Relaxed structures: Im-3m Na(110) on Pnma Co2Si(101)

5 cells of Na(110) on 2 of Co2Si(101), with [1-1-1] along [010]; the film is strained by +3.9% and −3.5% in the plane and +0.6% along its normal. The learned potential PET-MAD placed the film on the substrate, for up to three pairs of terminations. DFT then relaxed up to 6 Å on each side of the interface, with the rest of the substrate held and the rest of the film rigid, and the same atoms of each slab alone.

The interface (Co48Na20Si24), relaxed in r2SCAN+rVV10:
92
Lattice="3.6593 0 0 0 16.9436 0 0 0 35.84" pbc="T T F"
Si 0.915 2.813 7.011
Si 0.915 11.285 7.011
Co 2.744 1.147 7.301
Co 2.744 9.619 7.301
Co 0.919 5.1 7.62
Co 2.745 6.932 7.605
Si 0.915 8.226 7.624
Co 0.919 13.572 7.62
Co 2.745 15.404 7.605
Si 0.915 16.698 7.624
Co 2.744 3.404 8.111
Co 2.744 11.876 8.111
Co 0.915 1.683 8.967
Co 0.915 10.155 8.967
Si 2.746 5.392 9.237
Si 2.746 13.864 9.237
Co 2.745 0.041 9.427
Co 0.915 6.737 9.413
Co 2.745 8.513 9.427
Co 0.915 15.209 9.413
Co 0.916 4.096 9.738
Co 0.916 12.568 9.738
Si 2.745 2.35 10.119
Si 2.745 10.822 10.119
Si 0.915 0.073 10.834
Si 0.915 8.545 10.834
Co 2.745 6.806 11.155
Co 2.745 15.277 11.155
Co 0.915 2.365 11.473
Co 2.745 4.192 11.487
Co 0.915 10.837 11.473
Co 2.745 12.664 11.487
Si 0.916 5.51 11.646
Si 0.916 13.982 11.646
Co 2.744 0.681 11.995
Co 2.744 9.152 11.995
Co 0.915 15.946 12.849
Co 0.916 7.482 12.86
Si 2.745 2.656 13.192
Si 2.745 11.125 13.205
Co 2.745 14.273 13.349
Co 0.916 3.982 13.357
Co 2.746 5.812 13.359
Co 0.915 12.449 13.359
Co 0.916 1.36 13.7
Co 0.916 9.84 13.728
Si 2.745 8.123 14.048
Si 2.745 16.577 14.026
Si 0.916 5.832 14.716
Si 0.914 14.305 14.699
Co 2.747 4.082 15.093
Co 2.744 12.552 15.104
Co 2.745 1.471 15.415
Co 0.915 16.613 15.423
Co 0.916 8.142 15.452
Co 2.746 9.948 15.466
Si 0.916 2.778 15.662
Si 0.915 11.25 15.752
Co 2.744 14.953 15.839
Co 2.746 6.459 15.87
Co 0.921 4.791 16.702
Co 0.913 13.306 16.69
Si 2.746 8.377 17.214
Si 2.746 16.891 17.175
Co 0.917 1.23 17.276
Co 2.744 3.08 17.26
Co 0.918 9.683 17.343
Co 2.743 11.624 17.317
Co 0.916 6.995 17.564
Co 0.912 15.509 17.571
Si 2.755 5.352 17.89
Si 2.743 13.931 17.861
Na 0.892 3.109 19.521
Na 0.91 12.399 19.59
Na 2.802 9.453 19.838
Na 2.643 16.467 19.941
Na 1.083 6.37 20.267
Na 2.67 4.349 22.932
Na 3.367 14.482 22.862
Na 1.036 1.01 22.959
Na 1.77 11.134 22.972
Na 0.147 7.856 23.144
Na 3.557 2.657 25.975
Na 1.361 6.045 25.975
Na 2.825 9.434 25.975
Na 0.629 12.823 25.975
Na 2.093 16.212 25.975
Na 0.995 0.966 28.947
Na 2.459 4.355 28.947
Na 0.263 7.744 28.947
Na 1.727 11.133 28.947
Na 3.191 14.521 28.947

The strained slab of Im-3m Na(110) alone (Na20), relaxed in r2SCAN+rVV10:
20
Lattice="3.6593 0 0 0 16.9436 0 0 0 22.4" pbc="T T F"
Na 0.008 2.711 6.746
Na 2.94 9.491 6.749
Na 2.2 16.258 6.748
Na 1.486 6.096 6.755
Na 0.74 12.869 6.751
Na 1.043 0.979 9.698
Na 2.502 4.363 9.706
Na 0.304 7.76 9.696
Na 1.777 11.145 9.7
Na 3.246 14.532 9.693
Na 3.571 2.657 12.682
Na 1.375 6.046 12.682
Na 2.839 9.434 12.682
Na 0.643 12.823 12.682
Na 2.107 16.212 12.682
Na 1.01 0.967 15.654
Na 2.473 4.355 15.654
Na 0.278 7.744 15.654
Na 1.742 11.133 15.654
Na 3.205 14.521 15.654

The interface (Co48Na20Si24), relaxed in r2SCAN+rVV10:
92
Lattice="3.6593 0 0 0 16.9436 0 0 0 35.84" pbc="T T F"
Co 0.915 1.48 7.087
Co 0.915 9.952 7.087
Si 2.745 5.409 7.284
Si 2.745 13.881 7.284
Co 0.915 6.699 7.405
Co 0.915 15.171 7.405
Co 2.746 0.106 7.463
Co 2.746 8.578 7.463
Co 0.914 4.085 7.646
Co 0.914 12.556 7.646
Si 2.745 2.569 7.81
Si 2.745 11.041 7.81
Si 0.916 0.013 8.819
Si 0.916 8.485 8.819
Co 2.745 6.841 9.133
Co 2.745 15.313 9.133
Co 0.915 2.362 9.367
Co 2.744 4.197 9.42
Co 0.915 10.834 9.367
Co 2.744 12.668 9.42
Si 0.915 5.526 9.561
Si 0.915 13.997 9.561
Co 2.744 0.713 9.948
Co 2.744 9.185 9.948
Co 0.915 7.467 10.819
Co 0.915 15.939 10.819
Si 2.745 2.667 11.13
Si 2.745 11.138 11.13
Co 0.914 3.984 11.265
Co 2.744 5.801 11.322
Co 0.914 12.456 11.265
Co 2.744 14.273 11.322
Co 0.915 1.369 11.611
Co 0.915 9.841 11.611
Si 2.744 8.101 11.954
Si 2.744 16.573 11.954
Si 0.915 5.807 12.691
Si 0.915 14.267 12.695
Co 2.744 4.076 13.025
Co 2.745 12.54 13.034
Co 0.915 16.594 13.339
Co 2.744 1.465 13.359
Co 0.915 8.127 13.351
Co 2.745 9.931 13.373
Si 0.915 2.784 13.525
Si 0.916 11.252 13.542
Co 2.745 6.467 13.837
Co 2.745 14.933 13.829
Co 0.911 4.739 14.69
Co 0.915 13.213 14.705
Si 2.746 8.408 15.111
Si 2.744 16.888 15.079
Co 0.914 1.262 15.224
Co 0.917 9.736 15.248
Co 2.743 3.078 15.27
Co 2.746 11.55 15.294
Co 0.916 15.55 15.52
Co 0.917 7.073 15.551
Si 2.737 5.446 15.83
Si 2.745 13.914 15.834
Si 0.918 2.914 16.787
Si 0.918 11.365 16.874
Co 2.744 1.379 17.042
Co 2.751 9.836 17.037
Co 0.903 5.287 17.203
Co 2.746 15.748 17.167
Co 2.749 7.205 17.284
Co 0.915 13.845 17.256
Si 0.916 0.067 17.404
Si 0.925 8.522 17.385
Co 2.75 4.012 17.615
Co 2.746 12.521 17.608
Na 0.791 2.248 19.599
Na 1.664 5.761 19.823
Na 2.847 8.992 19.822
Na 2.628 15.174 19.759
Na 0.91 12.034 19.853
Na 1.541 0.384 22.803
Na 2.969 3.808 22.781
Na 0.611 7.266 22.896
Na 2.19 10.59 22.948
Na 0.07 13.951 22.922
Na 0.327 2.087 25.866
Na 1.791 5.476 25.866
Na 3.254 8.864 25.866
Na 1.059 12.253 25.866
Na 2.523 15.642 25.866
Na 1.425 0.396 28.838
Na 2.889 3.785 28.838
Na 0.693 7.174 28.838
Na 2.157 10.563 28.838
Na 3.621 13.951 28.838

The interface (Co48Na20Si24), relaxed in r2SCAN+rVV10:
92
Lattice="3.6593 0 0 0 16.9436 0 0 0 35.84" pbc="T T F"
Co 2.746 3.285 6.758
Co 2.746 11.757 6.758
Co 0.916 1.684 7.518
Co 0.916 10.156 7.518
Si 2.745 5.34 7.753
Si 2.745 13.812 7.753
Co 2.746 0.065 7.916
Co 0.915 6.662 7.943
Co 2.746 8.537 7.916
Co 0.915 15.133 7.943
Co 0.915 4.033 8.183
Co 0.915 12.505 8.183
Si 2.746 2.28 8.673
Si 2.746 10.751 8.673
Si 0.916 0.059 9.257
Si 0.916 8.531 9.257
Co 2.745 6.818 9.617
Co 2.745 15.29 9.617
Co 0.914 2.379 9.981
Co 2.745 4.197 9.965
Co 0.914 10.851 9.981
Co 2.745 12.669 9.965
Si 0.916 5.517 10.092
Si 0.916 13.989 10.092
Co 2.745 0.678 10.476
Co 2.745 9.15 10.476
Co 0.915 7.486 11.306
Co 0.915 15.957 11.306
Si 2.745 2.653 11.684
Si 2.745 11.125 11.684
Co 0.915 3.987 11.823
Co 2.744 5.813 11.846
Co 0.915 12.459 11.823
Co 2.744 14.284 11.846
Co 0.915 1.349 12.158
Co 0.915 9.821 12.158
Si 2.744 8.101 12.492
Si 2.744 16.573 12.492
Si 0.914 5.819 13.235
Si 0.914 14.28 13.235
Co 2.744 4.096 13.562
Co 2.744 12.559 13.565
Co 2.745 1.465 13.894
Co 0.914 8.12 13.891
Co 2.744 9.931 13.908
Co 0.915 16.586 13.871
Si 0.915 2.796 14.046
Si 0.914 11.258 14.057
Co 2.744 6.451 14.403
Co 2.744 14.916 14.393
Co 0.915 4.729 15.238
Co 0.915 13.196 15.247
Si 2.743 8.4 15.643
Si 2.745 16.869 15.618
Co 0.915 1.275 15.719
Co 2.746 3.105 15.805
Co 0.913 9.76 15.76
Co 2.744 11.576 15.818
Co 0.913 7.084 16.093
Co 0.915 15.567 16.062
Si 2.745 13.9 16.445
Si 2.745 5.441 16.461
Si 0.917 2.974 17.274
Si 0.914 11.504 17.322
Co 2.746 1.353 17.465
Co 2.741 9.853 17.494
Co 0.915 5.196 17.702
Co 0.916 13.773 17.703
Co 2.745 15.71 17.821
Si 0.916 0.105 17.872
Co 2.74 7.247 17.86
Si 0.91 8.562 17.896
Na 2.755 3.445 19.579
Na 2.75 12.588 19.554
Na 0.889 6.425 20.244
Na 2.684 9.373 20.278
Na 0.899 15.533 20.301
Na 0.048 0.99 23.014
Na 1.637 4.336 23.145
Na 0.893 11.161 23.083
Na 3.082 7.737 23.332
Na 2.477 14.46 23.257
Na 2.711 2.637 26.169
Na 0.515 6.026 26.169
Na 1.979 9.415 26.169
Na 3.443 12.803 26.169
Na 1.247 16.192 26.169
Na 0.15 0.947 29.141
Na 1.613 4.336 29.141
Na 3.077 7.724 29.141
Na 0.882 11.113 29.141
Na 2.345 14.502 29.141
